Relaxed point defects in S4Se33 (C2)

Each is one defect in a periodic cell, named by the atoms that it adds and removes. Nearby atoms may have rearranged, and its site needn't be the most stable one. Unless it was free, the lattice is the bulk crystal's, which may come from another functional.

One interstitial H atom (HS8Se66, charge +1), loosely relaxed in r2SCAN+rVV10:
75
Lattice="-0.0008 0 -10.0091 -7.7315 -13.0245 -0.0307 -7.7315 13.0245 -0.0307" pbc="T T T"
Se -3.782 -5.436 -9.981
Se -11.434 -1.389 -10.026
Se -7.668 9.697 -10.001
Se -11.429 3.149 -9.912
Se -7.54 -7.418 -9.837
S -14.625 0.157 -8.877
Se -3.212 1.695 -8.454
Se -10.788 -7.104 -8.448
Se -6.836 -5.072 -8.422
Se -10.507 -2.903 -8.429
Se -3.066 -2.56 -8.365
Se -6.948 -0.641 -8.442
Se -6.911 3.878 -8.416
Se -6.859 8.196 -8.351
Se -6.758 -8.957 -8.267
Se -10.598 1.614 -8.265
Se -10.615 6.122 -8.333
H -13.987 1.171 -8.23
S -7.257 11.97 -7.24
Se -4.974 1.622 -6.869
Se -8.6 -5.091 -6.753
Se -4.83 -2.788 -6.772
Se -4.771 6.03 -6.768
Se -8.568 -9.162 -6.731
Se -12.183 -2.867 -6.74
Se -8.635 -0.694 -6.746
Se -8.587 3.889 -6.722
Se -8.542 8.261 -6.661
Se -4.558 -6.91 -6.614
Se -12.25 1.681 -6.55
S -1.103 -0.281 -6.172
Se -4.186 3.175 -5.224
Se -11.542 -5.619 -5.087
Se -7.694 -3.611 -5.113
Se -4.216 -1.216 -5.088
Se -7.816 0.829 -5.081
Se -7.723 5.376 -5.062
Se -7.701 -7.748 -5.019
Se -3.731 -5.401 -4.958
Se -11.336 -1.438 -5.044
Se -7.618 9.651 -4.961
S -7.883 -11.937 -4.925
Se -11.415 3.184 -4.919
S -14.295 0.079 -3.834
Se -3.319 1.782 -3.515
Se -6.66 -9.134 -3.4
Se -10.87 -7.202 -3.423
Se -6.753 -5.027 -3.436
Se -10.551 -2.91 -3.354
Se -3.123 -2.487 -3.403
Se -6.979 -0.647 -3.4
Se -6.921 3.852 -3.397
Se -10.61 1.646 -3.257
Se -10.58 6.123 -3.331
Se -6.823 8.154 -3.315
S -7.553 12.286 -2.123
Se -8.458 -9.093 -1.788
Se -8.513 -5.106 -1.806
Se -4.973 1.665 -1.808
Se -12.309 -2.764 -1.733
Se -4.802 -2.757 -1.733
Se -8.682 -0.661 -1.715
Se -8.607 3.888 -1.707
Se -4.83 5.952 -1.73
Se -8.558 8.281 -1.674
Se -4.56 -6.955 -1.641
Se -12.304 1.736 -1.592
S -1.238 0.555 -1.503
S -8.092 -10.902 -0.496
Se -11.58 -5.616 -0.122
Se -7.721 -3.612 -0.131
Se -4.031 -1.228 -0.072
Se -7.828 0.859 -0.066
Se -4.058 3.134 -0.142
Se -7.752 5.393 -0.058

One interstitial H atom (HS8Se66, charge -1), relaxed in r2SCAN+rVV10:
75
Lattice="-0.0008 0 -10.0091 -7.7315 -13.0245 -0.0307 -7.7315 13.0245 -0.0307" pbc="T T T"
S -7.586 -11.346 -10.019
Se -3.793 2.999 -10.005
Se -7.465 9.462 -9.922
H -14.155 -0.386 -8.968
Se -10.773 -2.757 -8.56
Se -6.555 -8.866 -8.452
Se -10.474 -7.175 -8.47
Se -6.895 -4.789 -8.484
Se -6.839 3.835 -8.487
Se -10.574 6.206 -8.474
Se -3.249 -2.574 -8.363
Se -7.067 -0.498 -8.438
S -15.103 0.431 -8.434
Se -10.792 1.748 -8.431
Se -3.201 1.471 -8.289
Se -6.732 7.898 -8.303
Se -12.428 -2.862 -6.856
Se -8.244 -9.118 -6.802
Se -4.531 -6.834 -6.77
Se -8.636 -4.816 -6.844
Se -5.025 -2.733 -6.772
Se -8.782 -0.526 -6.773
Se -8.522 3.917 -6.812
Se -4.506 5.79 -6.816
Se -4.967 1.664 -6.731
Se -12.461 1.882 -6.741
Se -8.411 8.099 -6.614
S -8.047 11.434 -6.567
S -1.204 -0.209 -5.389
Se -7.541 -7.496 -5.196
Se -11.523 -5.733 -5.159
Se -7.833 -3.325 -5.154
Se -11.62 -1.369 -5.192
Se -3.754 -5.327 -5.087
Se -4.308 -1.213 -5.079
Se -7.924 0.966 -5.103
Se -3.981 3.098 -5.087
Se -11.449 3.272 -5.099
Se -7.589 5.345 -5.073
Se -7.484 9.602 -5.033
S -7.426 -12.138 -4.497
Se -6.61 -8.869 -3.488
Se -10.43 -7.161 -3.536
Se -6.876 -4.784 -3.513
Se -10.796 -2.81 -3.486
Se -10.558 6.231 -3.466
Se -3.246 -2.505 -3.395
S -14.233 -0.489 -3.361
Se -7.105 -0.501 -3.393
Se -3.262 1.615 -3.387
Se -10.748 1.715 -3.422
Se -6.869 3.749 -3.429
Se -6.712 7.781 -3.209
Se -8.327 -8.941 -1.854
S -7.927 11.969 -1.858
Se -4.544 -6.838 -1.787
Se -8.584 -4.859 -1.848
Se -12.525 -2.976 -1.847
Se -4.964 -2.727 -1.762
Se -12.449 1.856 -1.754
Se -8.603 3.87 -1.807
Se -4.332 5.636 -1.807
Se -8.825 -0.495 -1.733
Se -4.898 1.672 -1.672
Se -8.447 8.184 -1.673
S -1.136 0.596 -1.223
Se -11.439 -5.812 -0.174
Se -7.794 -3.355 -0.16
Se -11.81 -1.38 -0.184
Se -7.661 5.335 -0.16
Se -7.532 -7.467 -0.14
Se -3.791 -5.345 -0.087
Se -4.167 -1.238 -0.063
Se -7.925 0.991 -0.09
Se -11.492 3.298 -0.108

One interstitial H atom (HS8Se66, atomic moments summing to 0.7 μB), relaxed in r2SCAN+rVV10:
75
Lattice="-0.0008 0 -10.0091 -7.7315 -13.0245 -0.0307 -7.7315 13.0245 -0.0307" pbc="T T T"
S -7.607 -11.394 -10.013
Se -7.409 9.507 -9.868
H -13.956 -0.342 -9.017
Se -6.597 -8.868 -8.463
Se -10.574 -7.171 -8.482
Se -6.904 -4.795 -8.513
Se -10.71 -2.753 -8.526
Se -6.844 3.783 -8.478
Se -10.579 6.165 -8.451
Se -3.229 -2.556 -8.368
Se -7.035 -0.521 -8.441
S -14.929 0.42 -8.444
Se -10.783 1.756 -8.421
Se -3.173 1.507 -8.331
Se -6.797 7.897 -8.259
Se -8.631 -4.835 -6.866
Se -8.284 -9.135 -6.811
Se -4.554 -6.846 -6.759
Se -12.378 -2.809 -6.841
Se -5.008 -2.743 -6.777
Se -8.761 -0.528 -6.787
Se -4.939 1.632 -6.756
Se -8.546 3.851 -6.807
Se -4.575 5.8 -6.804
Se -12.446 1.928 -6.721
Se -8.579 8.073 -6.676
S -7.915 11.449 -6.515
S -1.198 -0.215 -5.437
Se -7.615 -7.511 -5.187
Se -11.542 -5.718 -5.163
Se -7.829 -3.337 -5.177
Se -11.579 -1.287 -5.192
Se -3.775 -5.335 -5.078
Se -4.295 -1.234 -5.076
Se -7.883 0.942 -5.108
Se -3.967 3.076 -5.108
Se -11.431 3.296 -5.068
Se -7.613 5.269 -5.115
Se -7.691 9.607 -5.093
S -7.466 -12.114 -4.464
Se -6.658 -8.88 -3.489
Se -10.567 -7.143 -3.501
Se -6.907 -4.797 -3.516
Se -10.725 -2.744 -3.493
Se -6.842 3.733 -3.456
Se -10.559 6.235 -3.45
Se -3.265 -2.529 -3.378
S -14.252 -0.473 -3.384
Se -7.066 -0.535 -3.406
Se -3.232 1.613 -3.398
Se -10.734 1.712 -3.414
Se -6.641 7.893 -3.178
Se -8.365 -8.984 -1.851
Se -8.621 -4.852 -1.859
S -7.9 11.922 -1.858
Se -4.54 -6.846 -1.771
Se -12.423 -2.854 -1.812
Se -8.794 -0.512 -1.754
Se -8.576 3.832 -1.817
Se -4.536 5.744 -1.792
Se -4.98 -2.731 -1.741
Se -4.907 1.638 -1.715
Se -12.433 1.859 -1.748
Se -8.348 8.202 -1.653
S -1.157 0.498 -1.164
Se -7.817 -3.348 -0.176
Se -7.592 -7.484 -0.148
Se -11.514 -5.757 -0.15
Se -3.758 -5.369 -0.07
Se -11.692 -1.295 -0.146
Se -4.165 -1.224 -0.068
Se -7.895 0.965 -0.1
Se -11.477 3.301 -0.105
Se -7.656 5.277 -0.149
Se -3.842 3.001 -0.047
